Relaxed crystal structures

SrBe2 (P6/mmm), relaxed in PBE:
{"group": "P6/mmm", "cell": {"a": 4.085, "c": 4.374}, "sites": [["Sr", "1a", 0, 0, 0], ["Be", "2d", "1/3", "2/3", 0.5]]}

LiSrGa (P-6m2), relaxed in PBE:
{"group": "P-6m2", "cell": {"a": 4.833, "c": 4.079}, "sites": [["Sr", "1a", 0, 0, 0], ["Li", "1d", "1/3", "2/3", 0.5], ["Ga", "1f", "2/3", "1/3", 0.5]]}

LiSrAl (P-6m2), relaxed in PBE:
{"group": "P-6m2", "cell": {"a": 5.057, "c": 3.825}, "sites": [["Sr", "1a", 0, 0, 0], ["Li", "1d", "1/3", "2/3", 0.5], ["Al", "1f", "2/3", "1/3", 0.5]]}

SrAu2Al2 (I4/mmm), relaxed in r2SCAN:
{"group": "I4/mmm", "cell": {"a": 4.585, "c": 10.329}, "sites": [["Sr", "2a", 0, 0, 0], ["Au", "4d", 0, 0.5, 0.25], ["Al", "4e", 0, 0, 0.3671]]}

SrCuGa (P-6m2), relaxed in r2SCAN:
{"group": "P-6m2", "cell": {"a": 4.337, "c": 4.36}, "sites": [["Sr", "1a", 0, 0, 0], ["Cu", "1d", "1/3", "2/3", 0.5], ["Ga", "1f", "2/3", "1/3", 0.5]]}

SrZn3 (P63/mmc), relaxed in PBE:
{"group": "P6_3/mmc", "cell": {"a": 7.035, "c": 4.375}, "sites": [["Sr", "2c", "1/3", "2/3", 0.25], ["Zn", "6h", 0.871, 0.742, 0.25]]}

LiSr2Zn2Ga (P-6m2), relaxed in r2SCAN:
{"group": "P-6m2", "cell": {"a": 4.631, "c": 8.41}, "sites": [["Sr", "2g", 0, 0, 0.2431], ["Zn", "1c", "1/3", "2/3", 0], ["Zn", "1e", "2/3", "1/3", 0], ["Li", "1d", "1/3", "2/3", 0.5], ["Ga", "1f", "2/3", "1/3", 0.5]]}
